Relaxed structures: Fm-3m KF(100) on Pcca BiGaO3(001)

2 cells of KF(100) on 1 of BiGaO3(001), with [010] along [010]; the film is strained by +2.6% and −2.5% in the plane and +0.3% along its normal. The learned potential PET-MAD placed the film on the substrate, for up to three pairs of terminations. DFT then relaxed up to 6 Å on each side of the interface, with the rest of the substrate held and the rest of the film rigid, and the same atoms of each slab alone.

The interface (8 Bi, 14 F, 8 Ga, 14 K and 24 O atoms), relaxed in r2SCAN+rVV10:
68
Lattice="5.1431 0 0 0 5.4134 0 0 0 51.2" pbc="T T F"
O 3.397 3.028 6.885
Bi 4.869 4.145 7.895
Ga 2.709 2.04 8.226
O 0.915 2.176 8.542
O 3.631 0.543 8.814
O 3.619 3.261 9.511
O 0.881 4.848 10.006
Bi 5.062 1.34 10.313
Ga 2.452 4.161 10.655
O 1.88 2.678 11.669
O 3.313 5.403 11.729
Ga 2.572 1.353 12.782
Bi 0 4.06 13.047
O 1.187 0.512 13.668
O 3.956 2.194 13.668
O 1.187 3.219 14.675
O 3.956 4.901 14.675
Bi 0 1.353 15.297
Ga 2.572 4.06 15.562
O 1.854 0 16.641
O 3.289 2.707 16.641
Ga 2.572 1.353 17.72
Bi 0 4.06 17.985
O 3.956 0.512 18.607
O 1.187 2.194 18.607
O 3.956 3.219 19.614
O 1.187 4.901 19.614
Bi 0 1.353 20.236
Ga 2.572 4.06 20.501
O 1.816 2.714 21.565
O 3.269 5.378 21.617
Ga 2.682 1.455 22.607
Bi 0.065 4.058 22.977
O 4.245 2.158 23.254
O 1.53 0.555 23.755
O 1.491 3.258 24.511
O 4.234 4.859 24.79
Ga 2.427 4.774 25.011
Bi 0.237 1.494 25.417
O 1.747 0.354 26.358
F 0.089 1.825 27.998
K 0.274 4.44 28.271
K 2.714 1.6 28.437
F 2.866 4.208 28.593
K 0.175 1.743 30.989
F 0.221 4.456 31.001
F 2.746 1.668 31.066
K 2.789 4.386 31.082
F 0.195 1.715 33.679
K 2.767 1.715 33.679
K 0.195 4.422 33.679
F 2.767 4.422 33.679
K 0.195 1.715 36.325
F 2.767 1.715 36.325
F 0.195 4.422 36.325
K 2.767 4.422 36.325
F 0.195 1.715 38.971
K 2.767 1.715 38.971
K 0.195 4.422 38.971
F 2.767 4.422 38.971
K 0.204 1.723 41.619
F 2.771 1.717 41.629
F 0.2 4.424 41.629
K 2.775 4.43 41.619
F 0.194 1.713 44.245
F 2.765 4.419 44.245
K 2.766 1.715 44.267
K 0.194 4.422 44.267

The strained slab of Fm-3m KF(100) alone (14 F and 14 K atoms), relaxed in r2SCAN+rVV10:
28
Lattice="5.1431 0 0 0 5.4134 0 0 0 30.24" pbc="T T F"
F 0.194 1.719 7.196
K 2.766 1.719 7.178
K 0.195 4.426 7.178
F 2.766 4.426 7.196
K 0.195 1.719 9.829
F 2.766 1.719 9.822
F 0.194 4.426 9.822
K 2.766 4.426 9.829
F 0.195 1.719 12.474
K 2.767 1.719 12.474
K 0.195 4.426 12.474
F 2.767 4.426 12.474
K 0.195 1.719 15.12
F 2.767 1.719 15.12
F 0.195 4.426 15.12
K 2.767 4.426 15.12
F 0.195 1.719 17.766
K 2.767 1.719 17.766
K 0.195 4.426 17.766
F 2.767 4.426 17.766
K 0.203 1.727 20.414
F 2.771 1.721 20.424
F 0.199 4.428 20.424
K 2.775 4.434 20.414
F 0.193 1.717 23.04
F 2.765 4.423 23.04
K 2.766 1.719 23.062
K 0.194 4.426 23.062
